Relaxed structures from a DFT study of these cases:
- solid Cu(C5H2F7N2)2 (C5H2F7N2 has SMILES N=C(C(F)=C([NH-])C(F)(F)F)C(F)(F)F); molecular crystal, 4 formula units per primitive cell
- gaseous Cu(C5H2F7N2)2 (C5H2F7N2 has SMILES N=C(C(F)=C([NH-])C(F)(F)F)C(F)(F)F); 4 formula units per primitive cell

They can include metastable forms, forms that only their symmetry keeps from distorting, and reference structures, such as a clean host or a free molecule. Many lattices were held, and may come from another functional.

The crystal (Cu(C5H2F7N2)2, net moment 4 μB), relaxed in rev-vdW-DF2 with the lattice free:
{"group": "P2_1/c", "cell": {"a": 10.888, "b": 12.872, "c": 12.727, "beta": 119.57}, "sites": [["C", "4e", 0.0756, 0.7287, 0.0596], ["C", "4e", 0.1222, 0.5591, 0.1705], ["C", "4e", 0.1327, 0.6175, 0.0825], ["C", "4e", 0.1506, 0.0929, 0.8023], ["C", "4e", 0.1744, 0.0418, 0.7053], ["C", "4e", 0.3027, 0.0672, 0.2027], ["C", "4e", 0.34, 0.0864, 0.3338], ["C", "4e", 0.4269, 0.7063, 0.4404], ["C", "4e", 0.4442, 0.1605, 0.3996], ["C", "4e", 0.4786, 0.1974, 0.5144], ["Cu", "4e", 0.286, 0.0496, 0.5363], ["F", "4e", 0.0096, 0.1001, 0.7659], ["F", "4e", 0.0515, 0.2376, 0.446], ["F", "4e", 0.059, 0.6041, 0.2297], ["F", "4e", 0.0595, 0.7339, 0.4532], ["F", "4e", 0.168, 0.7072, 0.6493], ["F", "4e", 0.1844, 0.0085, 0.1437], ["F", "4e", 0.2023, 0.1916, 0.8254], ["F", "4e", 0.2137, 0.0399, 0.908], ["F", "4e", 0.2769, 0.1583, 0.1396], ["F", "4e", 0.2943, 0.7267, 0.4217], ["F", "4e", 0.4087, 0.0173, 0.1957], ["F", "4e", 0.4121, 0.6725, 0.3337], ["F", "4e", 0.48, 0.6259, 0.5198], ["F", "4e", 0.4917, 0.709, 0.1576], ["H", "4e", 0.1904, 0.636, 0.9601], ["H", "4e", 0.1929, 0.5118, 0.8152], ["H", "4e", 0.2707, 0.1672, 0.6954], ["H", "4e", 0.4615, 0.1968, 0.6606], ["N", "4e", 0.1949, 0.5836, 0.0225], ["N", "4e", 0.2401, 0.0946, 0.6589], ["N", "4e", 0.2705, 0.0352, 0.3777], ["N", "4e", 0.431, 0.1562, 0.5823]]}
